Relaxed structures from a DFT study of one N2 molecule in amorphous silicon oxycarbide with 9% C and no H (modelled as Si42C10O64)

They can include metastable forms, forms that only their symmetry keeps from distorting, and reference structures, such as a clean host or a free molecule. Many lattices were held, and may come from another functional. Learned potentials proposed many of the starting structures, and made any amorphous part.

A cell of the film with one added N2 (10 C, 2 N, 64 O and 42 Si atoms), relaxed in r2SCAN+rVV10:
118
Lattice="11.5211 0.0333 0.2848 0.0338 11.5168 0.5109 0.2905 0.5199 11.7174" pbc="T T T"
O 0.251 8.842 0.471
Si 11.066 0.733 0.598
Si 7.919 7.423 0.643
O 4.879 2.662 0.839
C 4.297 5.525 0.861
O 9.73 1.345 1.319
O 1.621 4.463 1.404
O 11.36 6.439 1.43
Si 0.414 3.336 1.493
O 6.97 4.515 1.496
O 2.721 1.256 1.588
Si 9.976 5.603 1.611
O 6.615 7.103 1.56
O 8.793 8.426 1.591
O 10.47 4.102 1.949
Si 5.885 5.711 1.862
Si 0.528 9.297 1.995
Si 3.994 2.15 2.091
Si 2.949 5.126 2.13
C 0.265 11.127 2.174
O 7.414 1.417 2.344
Si 1.493 0.66 2.519
O 1.985 8.848 2.522
Si 8.925 1.046 2.668
O 9.271 6.256 2.913
O 4.885 1.138 2.991
C 0.759 2.321 3.075
C 3.579 3.667 3.147
O 2.587 6.441 3.054
Si 9.208 7.889 3.093
O 5.545 5.612 3.442
Si 6.332 1.617 3.514
C 10.76 8.692 3.618
O 9.071 10.985 3.584
Si 2.468 7.92 3.764
Si 10.582 10.496 3.841
O 6.311 3.173 3.864
O 9.557 1.748 3.988
Si 2.098 3.197 4.091
Si 5.101 4.19 4.107
O 8.097 8.068 4.245
O 2.184 11.207 4.18
O 3.899 8.545 4.253
Si 10.901 2.369 4.62
O 1.41 4.558 4.681
O 6.81 0.824 4.8
O 10.442 3.861 5.093
O 2.563 2.193 5.294
Si 11.193 8.009 5.342
C 1.424 8.43 5.332
Si 1.356 10.345 5.31
O 11.304 10.835 5.269
O 11.015 6.392 5.408
O 5.897 7.717 5.639
O 5.046 4.304 5.715
Si 11.509 4.897 5.707
O 3.604 6.468 5.68
Si 4.331 7.949 5.7
Si 7.378 8.296 5.654
O 7.342 9.88 5.917
O 11.568 1.717 5.991
Si 1.557 1.359 6.257
O 4.966 10.907 6.414
Si 6.565 11.203 6.379
Si 4.17 5.271 6.632
O 10.339 8.594 6.631
O 8.069 7.566 6.918
C 1.929 11.065 6.88
O 0.263 4.561 6.996
N 7.921 3.741 7.214
O 2.955 4.409 7.208
Si 1.87 8.058 7.193
C 3.68 8.62 7.364
Si 3.709 10.555 7.382
O 1.839 1.768 7.809
O 5.009 6.049 7.775
O 1.643 6.565 7.809
Si 9.227 8.285 7.796
O 7.21 11.713 7.761
Si 1.574 4.935 7.874
N 8.163 4.372 8.098
O 0.875 8.954 8.181
Si 0.912 10.559 8.386
Si 4.643 7.453 8.521
O 8.693 9.645 8.515
O 3.968 11.566 8.684
Si 2.652 0.797 8.871
O 9.687 7.248 8.946
O 11.047 11.424 8.878
O 6.003 8.18 9.022
Si 7.833 10.937 9.031
O 1.567 4.196 9.297
Si 10.288 0.792 9.549
O 10.448 2.422 9.513
O 1.758 11.006 9.72
O 3.867 6.947 9.854
O 6.52 10.557 9.933
O 8.765 11.918 9.906
O 10.721 5.053 10.027
O 2.843 1.788 10.111
Si 10.265 6.591 10.305
Si 6.23 9.042 10.388
Si 2.199 3.266 10.472
O 11.609 7.469 10.65
Si 10.525 3.574 10.687
O 3.578 4.111 10.813
O 6.466 4.738 10.866
O 7.649 8.637 11.035
O 8.985 3.701 11.344
Si 3.98 7.392 11.418
O 4.956 8.731 11.366
C 0.584 2.954 11.534
O 10.926 11.912 11.518
Si 4.968 4.485 11.588
Si 7.929 4.896 11.71
Si 0.834 7.833 11.732
C 9.131 6.419 11.805
O 2.434 7.681 11.789

A cell of the film with one added N2 (10 C, 2 N, 64 O and 42 Si atoms), relaxed in r2SCAN+rVV10:
118
Lattice="11.5211 0.0333 0.2848 0.0338 11.5168 0.5109 0.2905 0.5199 11.7174" pbc="T T T"
O 0.228 8.816 0.482
Si 11.044 0.708 0.609
Si 7.897 7.399 0.657
O 4.859 2.64 0.851
C 4.276 5.502 0.872
O 9.707 1.32 1.329
O 1.599 4.438 1.416
O 11.339 6.415 1.443
Si 0.392 3.311 1.505
O 6.948 4.491 1.513
O 2.701 1.232 1.599
Si 9.956 5.579 1.625
O 6.593 7.079 1.573
O 8.771 8.402 1.604
Si 5.862 5.688 1.876
O 10.447 4.077 1.96
Si 0.505 9.272 2.007
Si 3.972 2.127 2.102
Si 2.926 5.101 2.142
C 0.243 11.102 2.185
O 7.392 1.392 2.357
Si 1.472 0.635 2.53
O 1.962 8.823 2.534
Si 8.903 1.02 2.678
O 9.251 6.232 2.927
O 4.863 1.114 3.003
C 0.738 2.295 3.085
O 2.565 6.416 3.066
Si 9.186 7.864 3.107
C 3.557 3.643 3.159
Si 6.309 1.594 3.526
O 5.521 5.59 3.455
C 10.738 8.666 3.631
O 9.049 10.959 3.595
Si 2.444 7.894 3.777
O 6.289 3.15 3.875
Si 10.56 10.471 3.853
O 9.535 1.72 3.999
Si 2.074 3.174 4.103
Si 5.078 4.167 4.12
O 2.162 11.181 4.191
O 8.075 8.043 4.258
O 3.874 8.52 4.265
Si 10.88 2.343 4.63
O 1.384 4.533 4.693
O 6.786 0.806 4.816
O 10.419 3.834 5.102
O 2.54 2.171 5.306
C 1.401 8.405 5.344
Si 1.334 10.32 5.322
O 11.281 10.81 5.281
O 10.991 6.365 5.423
Si 11.169 7.982 5.357
O 5.875 7.697 5.649
O 5.03 4.28 5.728
Si 11.483 4.87 5.722
O 3.585 6.441 5.694
Si 4.308 7.923 5.712
Si 7.355 8.276 5.665
O 7.32 9.86 5.923
O 11.545 1.692 6.003
Si 1.535 1.335 6.269
O 4.944 10.884 6.426
Si 6.543 11.181 6.391
Si 4.155 5.246 6.647
O 10.316 8.568 6.646
O 8.041 7.549 6.933
C 1.907 11.04 6.892
O 0.25 4.529 7.007
O 2.941 4.384 7.226
Si 1.848 8.032 7.206
C 3.657 8.596 7.375
Si 3.687 10.53 7.394
N 8.42 4.379 7.632
O 1.819 1.744 7.82
N 7.525 3.748 7.825
O 4.993 6.029 7.787
O 1.621 6.54 7.82
Si 9.201 8.261 7.811
O 7.188 11.689 7.773
Si 1.556 4.909 7.885
O 0.853 8.93 8.194
Si 0.89 10.534 8.397
Si 4.622 7.431 8.534
O 8.67 9.623 8.529
O 3.945 11.539 8.697
Si 2.63 0.772 8.883
O 11.025 11.4 8.889
O 9.655 7.225 8.965
O 5.981 8.16 9.035
Si 7.81 10.915 9.045
O 1.544 4.173 9.311
O 10.426 2.397 9.525
Si 10.267 0.767 9.561
O 1.736 10.98 9.732
O 3.847 6.923 9.867
O 6.498 10.536 9.948
O 8.744 11.894 9.92
O 10.691 5.027 10.033
O 2.821 1.764 10.123
Si 10.242 6.567 10.319
Si 6.207 9.02 10.402
Si 2.178 3.242 10.484
Si 10.503 3.549 10.697
O 11.588 7.442 10.662
O 3.558 4.087 10.825
O 6.449 4.721 10.88
O 7.625 8.612 11.049
O 8.96 3.678 11.35
Si 3.959 7.368 11.431
O 4.934 8.708 11.379
C 0.562 2.93 11.546
O 10.906 11.887 11.529
Si 4.948 4.462 11.599
Si 7.909 4.872 11.729
Si 0.813 7.808 11.744
C 9.11 6.395 11.819
O 2.412 7.658 11.8

A cell of the film with one added N2 (10 C, 2 N, 64 O and 42 Si atoms), relaxed in r2SCAN+rVV10:
118
Lattice="11.5211 0.0333 0.2848 0.0338 11.5168 0.5109 0.2905 0.5199 11.7174" pbc="T T T"
O 0.244 8.842 0.454
Si 11.06 0.735 0.582
Si 7.915 7.422 0.626
O 4.873 2.665 0.825
C 4.291 5.527 0.844
O 9.723 1.346 1.301
O 1.616 4.464 1.385
O 11.353 6.44 1.415
Si 0.409 3.337 1.477
O 6.963 4.513 1.486
O 6.612 7.1 1.544
O 2.72 1.259 1.576
Si 9.971 5.603 1.597
O 8.79 8.423 1.576
N 6.012 10.138 1.658
Si 5.877 5.711 1.847
O 10.464 4.101 1.933
Si 0.522 9.3 1.978
Si 3.987 2.161 2.08
Si 2.941 5.13 2.113
C 0.26 11.13 2.158
O 7.41 1.431 2.335
Si 1.489 0.663 2.504
O 1.98 8.852 2.505
Si 8.92 1.051 2.652
N 6.057 10.082 2.768
O 9.267 6.255 2.9
O 4.878 1.161 2.991
O 2.575 6.444 3.037
C 0.755 2.323 3.059
C 3.572 3.676 3.133
Si 9.206 7.887 3.079
O 5.536 5.621 3.427
Si 6.329 1.631 3.507
C 10.755 8.694 3.602
O 9.064 10.988 3.564
Si 2.455 7.921 3.749
Si 10.576 10.498 3.824
O 6.31 3.187 3.855
O 9.554 1.748 3.973
Si 2.092 3.202 4.076
Si 5.094 4.199 4.095
O 8.097 8.067 4.231
O 3.885 8.545 4.237
O 2.18 11.207 4.163
Si 10.898 2.371 4.606
O 1.401 4.561 4.666
O 6.808 0.836 4.791
O 10.434 3.861 5.081
O 2.558 2.198 5.279
Si 11.184 8.011 5.33
C 1.415 8.433 5.317
Si 1.35 10.348 5.295
O 11.298 10.838 5.252
O 11.007 6.394 5.393
O 5.891 7.73 5.616
Si 7.374 8.305 5.637
O 5.04 4.309 5.703
Si 11.5 4.899 5.694
O 3.6 6.471 5.665
Si 4.324 7.953 5.684
O 7.348 9.887 5.903
O 11.565 1.718 5.975
Si 1.554 1.362 6.242
O 4.966 10.908 6.398
Si 6.564 11.206 6.362
Si 4.166 5.276 6.62
O 10.331 8.595 6.619
O 8.058 7.572 6.904
C 1.925 11.068 6.864
O 0.261 4.564 6.981
O 2.952 4.414 7.198
Si 1.864 8.062 7.178
C 3.674 8.625 7.348
Si 3.706 10.558 7.365
O 7.207 11.715 7.747
O 1.835 1.772 7.793
O 5.006 6.058 7.759
O 1.637 6.57 7.794
Si 9.216 8.286 7.782
Si 1.57 4.939 7.86
O 0.869 8.958 8.167
Si 0.907 10.563 8.37
Si 4.637 7.46 8.507
O 8.687 9.646 8.504
O 3.963 11.57 8.666
Si 2.648 0.8 8.855
O 9.673 7.245 8.932
O 11.042 11.426 8.863
O 5.994 8.187 9.013
Si 7.825 10.938 9.018
O 1.558 4.202 9.284
Si 10.282 0.791 9.535
O 10.44 2.42 9.5
O 1.755 11.008 9.704
O 3.857 6.949 9.837
O 6.511 10.561 9.916
O 8.76 11.913 9.898
O 10.703 5.051 10.003
O 2.838 1.792 10.095
Si 10.256 6.59 10.29
Si 6.22 9.05 10.379
Si 2.193 3.269 10.456
O 11.601 7.467 10.634
Si 10.517 3.573 10.671
O 3.573 4.112 10.796
O 6.463 4.742 10.852
O 7.64 8.639 11.022
O 8.977 3.702 11.328
Si 3.971 7.391 11.4
O 4.944 8.731 11.352
C 0.578 2.955 11.518
O 10.923 11.912 11.503
Si 4.963 4.486 11.572
Si 7.923 4.895 11.701
Si 0.827 7.833 11.716
C 9.125 6.418 11.791
O 2.425 7.68 11.773

A cell of the film with one added N2 (10 C, 2 N, 64 O and 42 Si atoms), relaxed in r2SCAN+rVV10:
118
Lattice="11.5211 0.0333 0.2848 0.0338 11.5168 0.5109 0.2905 0.5199 11.7174" pbc="T T T"
O 0.218 8.861 0.523
Si 11.034 0.752 0.649
Si 7.889 7.44 0.694
O 4.846 2.684 0.891
C 4.264 5.546 0.911
O 9.696 1.364 1.367
Si 0.384 3.355 1.543
O 1.59 4.482 1.451
O 11.327 6.457 1.481
O 2.694 1.276 1.643
O 6.936 4.531 1.553
O 6.586 7.118 1.613
O 8.765 8.44 1.644
Si 9.945 5.62 1.664
N 5.969 10.155 1.709
Si 5.851 5.729 1.915
O 10.438 4.119 2
Si 0.497 9.318 2.046
Si 3.961 2.178 2.145
Si 2.915 5.148 2.18
C 0.234 11.148 2.226
O 7.384 1.449 2.401
Si 1.462 0.682 2.571
O 1.955 8.871 2.573
Si 8.894 1.069 2.718
N 6.086 10.091 2.813
O 9.243 6.272 2.967
O 4.853 1.176 3.054
C 0.729 2.342 3.125
O 2.55 6.463 3.104
Si 9.181 7.904 3.147
C 3.546 3.694 3.2
O 5.509 5.638 3.495
Si 6.303 1.648 3.573
O 9.039 11.006 3.631
C 10.73 8.712 3.67
Si 2.431 7.94 3.817
O 6.283 3.203 3.922
Si 10.549 10.516 3.892
O 9.528 1.767 4.038
Si 2.066 3.22 4.143
Si 5.068 4.216 4.162
O 2.15 11.229 4.233
O 8.073 8.082 4.3
O 3.861 8.564 4.304
Si 10.872 2.39 4.672
O 1.375 4.579 4.734
O 6.781 0.85 4.855
O 10.408 3.879 5.148
O 2.533 2.216 5.345
O 11.27 10.855 5.321
Si 11.159 8.029 5.397
C 1.39 8.451 5.385
Si 1.322 10.366 5.363
O 10.982 6.412 5.459
O 3.575 6.489 5.732
O 5.866 7.751 5.684
Si 7.349 8.322 5.704
O 5.014 4.325 5.77
Si 11.474 4.917 5.761
Si 4.299 7.971 5.751
O 11.539 1.736 6.04
O 7.327 9.904 5.972
Si 1.528 1.38 6.308
Si 6.54 11.222 6.43
O 4.942 10.923 6.465
Si 4.14 5.294 6.687
O 10.306 8.612 6.687
C 1.899 11.086 6.931
O 0.234 4.582 7.048
O 8.033 7.587 6.971
Si 1.839 8.08 7.246
O 2.926 4.432 7.265
C 3.649 8.642 7.416
Si 3.681 10.576 7.432
O 4.98 6.075 7.826
Si 9.19 8.303 7.849
O 7.184 11.734 7.813
O 1.809 1.791 7.859
Si 1.543 4.957 7.926
O 1.611 6.588 7.861
O 0.844 8.976 8.235
Si 0.882 10.581 8.438
Si 4.612 7.476 8.575
O 8.66 9.662 8.571
O 3.938 11.589 8.732
Si 2.623 0.819 8.921
O 11.017 11.444 8.93
O 9.646 7.261 9
O 5.971 8.201 9.082
Si 7.799 10.955 9.084
O 1.532 4.22 9.351
Si 10.256 0.808 9.603
O 10.412 2.438 9.568
O 1.729 11.028 9.772
O 3.832 6.965 9.904
O 6.483 10.578 9.979
O 8.734 11.928 9.966
O 10.677 5.068 10.071
O 2.812 1.811 10.161
Si 10.229 6.608 10.357
Si 6.194 9.067 10.446
Si 2.167 3.288 10.522
Si 10.49 3.59 10.739
O 11.573 7.486 10.701
O 3.547 4.132 10.863
O 6.437 4.761 10.919
O 7.614 8.66 11.092
O 8.949 3.72 11.396
O 4.918 8.749 11.419
Si 3.945 7.41 11.467
C 0.552 2.973 11.585
Si 4.936 4.506 11.638
O 10.898 11.929 11.57
Si 7.896 4.914 11.769
O 2.399 7.699 11.838
Si 0.8 7.852 11.783
C 9.098 6.436 11.858

A cell of the film with one added N2 (10 C, 2 N, 64 O and 42 Si atoms), relaxed in r2SCAN+rVV10:
118
Lattice="11.5211 0.0333 0.2848 0.0338 11.5168 0.5109 0.2905 0.5199 11.7174" pbc="T T T"
O 0.221 8.796 0.402
Si 11.039 0.687 0.528
Si 7.892 7.381 0.576
O 4.852 2.624 0.768
C 4.266 5.487 0.796
O 9.701 1.298 1.247
O 1.593 4.418 1.331
Si 0.386 3.29 1.423
O 6.942 4.475 1.438
O 11.334 6.394 1.363
O 2.693 1.212 1.517
Si 9.95 5.559 1.545
O 6.587 7.062 1.492
O 8.766 8.383 1.524
Si 5.855 5.672 1.797
O 10.441 4.057 1.881
Si 0.5 9.251 1.926
Si 3.965 2.107 2.019
Si 2.917 5.082 2.062
C 0.238 11.081 2.105
O 7.387 1.372 2.275
Si 1.466 0.615 2.45
O 1.957 8.803 2.454
Si 8.898 0.999 2.597
O 9.245 6.212 2.846
O 4.857 1.093 2.917
C 0.732 2.275 3.004
O 2.554 6.395 2.988
Si 9.181 7.845 3.026
C 3.549 3.623 3.075
Si 6.302 1.571 3.441
O 5.514 5.571 3.376
O 9.043 10.938 3.515
C 10.733 8.646 3.55
Si 2.439 7.874 3.697
O 6.281 3.127 3.793
Si 10.555 10.451 3.773
O 9.531 1.699 3.917
Si 2.07 3.151 4.022
Si 5.071 4.146 4.035
O 2.157 11.162 4.111
O 8.067 8.02 4.174
O 3.872 8.494 4.186
Si 10.875 2.322 4.551
O 1.378 4.508 4.613
O 6.778 0.777 4.729
O 10.41 3.811 5.027
O 2.538 2.146 5.223
Si 1.33 10.3 5.242
O 11.277 10.789 5.202
O 10.988 6.344 5.334
Si 11.167 7.96 5.273
C 1.397 8.384 5.263
O 5.015 4.257 5.64
Si 11.477 4.849 5.639
O 3.575 6.416 5.617
O 5.869 7.665 5.573
Si 4.302 7.894 5.633
Si 7.349 8.245 5.584
O 7.311 9.829 5.843
O 11.544 1.67 5.92
Si 1.534 1.313 6.188
Si 6.539 11.153 6.306
O 4.94 10.862 6.352
Si 4.141 5.215 6.566
O 10.315 8.543 6.564
O 8.043 7.517 6.847
C 1.904 11.018 6.812
O 0.231 4.517 6.928
O 2.917 4.36 7.133
Si 1.842 8.011 7.126
C 3.653 8.571 7.297
Si 3.682 10.505 7.317
O 1.815 1.723 7.739
O 4.975 5.995 7.711
O 1.613 6.52 7.742
Si 9.201 8.232 7.726
O 7.197 11.662 7.683
Si 1.543 4.89 7.804
O 0.848 8.909 8.113
Si 0.883 10.514 8.316
N 5.503 2.751 8.363
O 8.67 9.592 8.444
Si 4.613 7.402 8.454
O 3.937 11.511 8.623
Si 2.622 0.751 8.805
O 11.02 11.381 8.806
O 9.654 7.194 8.879
O 5.977 8.124 8.955
Si 7.81 10.883 8.958
N 6.089 2.238 9.157
O 1.537 4.154 9.23
O 10.41 2.373 9.449
Si 10.26 0.743 9.482
O 1.727 10.96 9.653
O 3.836 6.901 9.789
O 6.489 10.505 9.847
O 8.74 11.856 9.842
O 2.814 1.744 10.044
O 10.681 5.003 9.954
Si 10.236 6.543 10.239
Si 6.202 8.993 10.316
Si 2.17 3.223 10.403
Si 10.491 3.525 10.621
O 11.581 7.42 10.581
O 3.551 4.069 10.745
O 6.439 4.72 10.807
O 7.621 8.597 10.968
O 8.949 3.66 11.278
O 4.928 8.688 11.295
Si 3.951 7.351 11.351
O 10.903 11.864 11.449
C 0.554 2.909 11.465
Si 4.938 4.45 11.523
Si 7.902 4.858 11.653
C 9.104 6.377 11.74
O 2.405 7.641 11.721
Si 0.806 7.788 11.664

A cell of the film with one added N2 (10 C, 2 N, 64 O and 42 Si atoms), relaxed in r2SCAN+rVV10:
118
Lattice="12.1767 0.158 0.2167 0.1586 11.6059 -0.4266 0.2166 -0.4225 12.1184" pbc="T T T"
Si 0.81 10.447 -0.284
Si 2.372 4.039 0.129
O 7.176 9.509 0.171
Si 4.47 6.006 0.276
C 4.896 7.83 0.521
C 3.713 2.783 0.558
Si 3.104 8.582 0.644
Si 11.93 4.82 0.839
Si 5.445 3.279 0.93
O 3.474 0.129 1.018
O 10.745 5.885 1.022
O 6.442 1.969 1.057
C 11.389 3.038 1.13
C 1.685 7.436 1.113
Si 9.443 2.857 1.225
O 0.527 10.083 1.269
C 8.331 4.489 1.392
Si 7.711 9.878 1.625
C 1.284 4.52 1.686
O 7.569 11.442 1.685
Si 3.148 1.523 1.784
O 3.799 5.737 1.825
O 3.154 9.624 1.889
Si 9.541 5.65 2.026
Si 0.566 8.634 1.987
O 9.26 9.657 2.015
O 1.584 1.727 2.195
O 11.288 8.122 2.235
Si 7.288 1.388 2.35
Si 2.22 6.041 2.28
Si 5.74 7.737 2.296
Si 0.52 2.95 2.393
O 8.934 7.072 2.422
O 8.777 2.037 2.489
O 5.698 3.87 2.454
O 6.392 6.295 2.576
O 6.901 8.843 2.558
Si 6.998 4.789 2.723
Si 9.814 8.374 2.79
O 5.248 10.833 2.993
O 3.944 1.549 3.196
Si 4.068 9.734 3.199
O 10.195 4.907 3.328
O 4.64 8.222 3.415
O 0.943 8.852 3.552
O 6.493 1.494 3.775
O 2.017 6.529 3.853
Si 5.086 0.747 4.019
O 12.194 3.072 4.159
O 7.706 4.552 4.176
O 9.787 8.446 4.4
O 3.163 10.31 4.376
Si 9.267 4.618 4.644
Si 1.13 7.685 4.66
N 3.062 3.885 4.998
O 9.817 3.237 5.29
O 11.895 7.14 5.267
O 9.516 5.939 5.542
Si 10.3 7.37 5.497
Si 3.474 11.402 5.534
O 4.694 0.58 5.598
Si 11.41 2.975 5.583
N 3.871 4.042 5.745
O 2.143 0.903 5.95
O 1.707 8.432 5.997
O 11.752 1.583 6.359
O 11.796 4.143 6.65
O 9.953 8.028 6.912
O 3.344 10.462 6.863
O 0.808 10.9 6.944
Si 0.874 0.876 6.964
Si 1.905 9.672 7.055
Si 11.147 4.538 8.096
O 1.336 1.833 8.196
O 9.595 4.021 8.245
O 11.295 6.143 8.2
Si 10.335 7.429 8.352
O 1.858 9.053 8.54
O 2.363 4.346 8.799
O 7.051 3.347 9.127
O 11.037 8.696 9.062
Si 1.331 3.119 9.221
O 4.965 4.926 9.172
O 9.034 6.891 9.161
O 3.362 6.97 9.217
Si 8.665 3.268 9.347
O 11.994 3.852 9.284
O 9.142 1.715 9.452
Si 3.437 5.346 9.542
Si 2.317 8.127 9.766
O 4.657 2.464 9.962
Si 5.709 3.724 9.98
O 9.883 10.941 10.077
O 6.882 7.848 10.222
O 1.148 7.168 10.396
Si 10.571 9.499 10.383
O 3.613 0.145 10.581
Si 8.42 7.406 10.562
Si 9.892 0.936 10.657
O 11.476 1.305 10.658
O 8.865 3.979 10.789
Si 3.559 1.729 10.924
C 1.813 2.464 10.911
O 5.305 9.815 10.997
O 9.497 8.514 11.09
C 2.667 9.207 11.276
O 11.888 9.715 11.258
Si 3.902 10.568 11.257
O 0.513 4.939 11.365
C 3.182 5.202 11.369
Si 6.117 8.513 11.494
Si 0.37 1.467 11.631
Si 1.577 6.16 11.601
O 8.24 6.279 11.717
C 6.062 4.262 11.795
Si 7.911 4.69 11.912
O 0.968 0.023 12.102
O 9.287 1.483 12.062

A cell of the film with one added N2 (10 C, 2 N, 64 O and 42 Si atoms), relaxed in r2SCAN+rVV10:
118
Lattice="12.1767 0.158 0.2167 0.1586 11.6059 -0.4266 0.2166 -0.4225 12.1184" pbc="T T T"
Si 0.824 10.466 -0.279
Si 2.388 4.057 0.13
O 7.191 9.532 0.175
Si 4.486 6.024 0.278
C 4.913 7.848 0.526
C 3.73 2.801 0.558
Si 3.12 8.601 0.649
Si 11.945 4.839 0.842
Si 5.462 3.296 0.929
O 3.49 0.148 1.024
O 10.76 5.904 1.025
O 6.457 1.984 1.058
C 11.404 3.058 1.132
C 1.701 7.455 1.116
Si 9.457 2.877 1.228
O 0.543 10.101 1.274
C 8.345 4.508 1.394
Si 7.729 9.897 1.63
C 1.302 4.539 1.689
O 7.589 11.461 1.696
Si 3.163 1.543 1.788
O 3.815 5.756 1.827
O 3.17 9.643 1.894
Si 9.556 5.668 2.029
Si 0.583 8.652 1.993
O 9.277 9.673 2.017
O 1.599 1.747 2.195
O 11.306 8.138 2.241
Si 2.236 6.06 2.282
Si 5.756 7.755 2.301
Si 7.304 1.407 2.354
Si 0.534 2.969 2.394
O 8.95 7.09 2.428
O 8.792 2.058 2.493
O 5.714 3.888 2.452
O 6.408 6.313 2.583
O 6.917 8.862 2.562
Si 7.013 4.807 2.729
Si 9.831 8.391 2.796
O 5.262 10.858 2.996
O 3.953 1.575 3.205
Si 4.085 9.755 3.203
O 10.212 4.923 3.329
O 4.657 8.243 3.42
O 0.963 8.867 3.556
O 6.506 1.517 3.777
O 2.035 6.543 3.857
Si 5.099 0.771 4.024
O 12.217 3.096 4.163
O 7.724 4.567 4.179
O 9.805 8.464 4.405
O 3.182 10.328 4.383
Si 9.285 4.634 4.645
Si 1.15 7.701 4.665
O 9.839 3.254 5.291
N 3.036 3.91 5.32
O 11.914 7.157 5.272
N 4.114 4.174 5.394
O 9.535 5.956 5.543
Si 10.319 7.387 5.501
Si 3.492 11.421 5.541
O 4.714 0.6 5.604
Si 11.432 2.997 5.586
O 2.162 0.921 5.955
O 1.727 8.45 6.001
O 11.772 1.604 6.36
O 11.81 4.164 6.656
O 9.971 8.044 6.916
O 3.363 10.483 6.871
O 0.825 10.919 6.945
Si 0.892 0.896 6.966
Si 1.923 9.692 7.059
Si 11.162 4.556 8.101
O 1.352 1.851 8.2
O 9.609 4.04 8.248
O 11.312 6.162 8.209
Si 10.351 7.447 8.357
O 1.874 9.072 8.544
O 2.375 4.366 8.802
O 7.065 3.365 9.126
O 11.052 8.715 9.067
Si 1.345 3.137 9.224
O 4.976 4.94 9.169
O 9.048 6.91 9.164
O 3.377 6.988 9.221
Si 8.679 3.286 9.348
O 12.007 3.868 9.29
O 9.157 1.733 9.455
Si 3.451 5.365 9.545
Si 2.332 8.146 9.77
O 4.67 2.479 9.959
Si 5.723 3.74 9.978
O 9.898 10.959 10.082
O 6.897 7.868 10.227
O 1.163 7.188 10.4
Si 10.586 9.517 10.388
O 3.626 0.162 10.586
Si 8.436 7.425 10.566
Si 9.907 0.955 10.661
O 11.491 1.323 10.661
O 8.879 3.998 10.79
Si 3.573 1.746 10.925
C 1.828 2.483 10.914
O 5.319 9.834 11.002
O 9.512 8.533 11.095
C 2.681 9.226 11.282
O 11.903 9.733 11.263
Si 3.917 10.586 11.263
O 0.53 4.958 11.369
C 3.198 5.221 11.372
Si 6.133 8.534 11.5
Si 0.385 1.486 11.634
Si 1.593 6.18 11.605
O 8.255 6.298 11.721
C 6.076 4.279 11.794
Si 7.925 4.709 11.914
O 0.982 0.042 12.107
O 9.302 1.503 12.065

A cell of the film with one added N2 (10 C, 2 N, 64 O and 42 Si atoms), relaxed in r2SCAN+rVV10:
118
Lattice="12.1767 0.158 0.2167 0.1586 11.6059 -0.4266 0.2166 -0.4225 12.1184" pbc="T T T"
Si 0.806 10.446 -0.28
Si 2.37 4.039 0.128
O 7.171 9.514 0.172
Si 4.469 6.006 0.273
C 4.894 7.83 0.517
C 3.712 2.784 0.558
Si 3.102 8.583 0.646
Si 11.928 4.821 0.84
Si 5.444 3.279 0.928
O 3.472 0.131 1.02
O 10.746 5.888 1.023
O 6.439 1.967 1.055
C 11.386 3.039 1.132
C 1.684 7.434 1.114
Si 9.439 2.86 1.225
O 0.526 10.082 1.274
C 8.331 4.492 1.39
Si 7.708 9.88 1.626
C 1.285 4.52 1.686
O 7.571 11.444 1.69
Si 3.146 1.525 1.786
O 3.8 5.737 1.822
O 3.15 9.626 1.889
Si 9.541 5.651 2.026
Si 0.567 8.633 1.991
O 9.256 9.656 2.017
O 1.58 1.727 2.191
O 11.287 8.122 2.242
Si 2.222 6.04 2.28
Si 5.736 7.737 2.291
Si 7.284 1.389 2.351
Si 0.517 2.951 2.391
O 8.932 7.072 2.423
O 8.772 2.042 2.49
O 5.701 3.871 2.45
O 6.392 6.297 2.576
O 6.896 8.845 2.558
Si 6.999 4.792 2.722
Si 9.812 8.374 2.793
O 5.241 10.841 2.988
O 3.935 1.558 3.203
Si 4.067 9.737 3.199
O 10.196 4.908 3.327
O 4.634 8.22 3.406
O 0.952 8.844 3.554
O 6.488 1.497 3.775
O 2.02 6.516 3.857
Si 5.08 0.753 4.023
O 12.208 3.082 4.164
O 7.708 4.555 4.175
O 9.781 8.443 4.404
O 3.167 10.304 4.383
Si 9.269 4.618 4.643
Si 1.135 7.677 4.663
O 9.822 3.235 5.284
O 11.896 7.136 5.263
O 9.522 5.936 5.546
Si 10.303 7.367 5.498
Si 3.48 11.397 5.541
O 4.696 0.58 5.601
Si 11.414 2.976 5.584
N 6.32 9.139 5.874
O 2.148 0.897 5.955
O 1.709 8.425 6
N 6.835 8.182 6.108
O 11.756 1.583 6.356
O 11.793 4.143 6.654
O 9.966 8.031 6.913
O 3.344 10.458 6.87
O 0.806 10.896 6.942
Si 0.876 0.872 6.964
Si 1.904 9.669 7.056
Si 11.144 4.536 8.099
O 1.331 1.827 8.2
O 9.592 4.021 8.245
O 11.294 6.141 8.208
Si 10.337 7.429 8.354
O 1.853 9.051 8.542
O 2.357 4.344 8.801
O 7.048 3.347 9.125
O 11.037 8.696 9.068
Si 1.327 3.115 9.222
O 4.959 4.923 9.168
O 9.03 6.896 9.156
O 3.358 6.969 9.218
Si 8.662 3.267 9.346
O 11.989 3.847 9.287
O 9.139 1.714 9.453
Si 3.432 5.345 9.541
Si 2.313 8.127 9.768
O 4.654 2.462 9.96
Si 5.705 3.723 9.978
O 9.88 10.941 10.079
O 6.879 7.854 10.219
O 1.145 7.168 10.399
Si 10.568 9.499 10.387
O 3.608 0.145 10.582
Si 8.417 7.408 10.558
Si 9.89 0.937 10.659
O 11.473 1.305 10.66
O 8.863 3.98 10.787
Si 3.556 1.729 10.924
C 1.811 2.463 10.913
O 5.3 9.816 10.995
O 9.492 8.515 11.091
C 2.663 9.207 11.278
O 11.883 9.714 11.265
Si 3.898 10.569 11.259
O 0.512 4.938 11.366
C 3.18 5.202 11.368
Si 6.114 8.517 11.493
Si 0.368 1.467 11.633
Si 1.576 6.16 11.603
O 8.235 6.281 11.713
C 6.06 4.262 11.792
Si 7.908 4.691 11.91
O 0.963 0.022 12.105
O 9.284 1.485 12.063
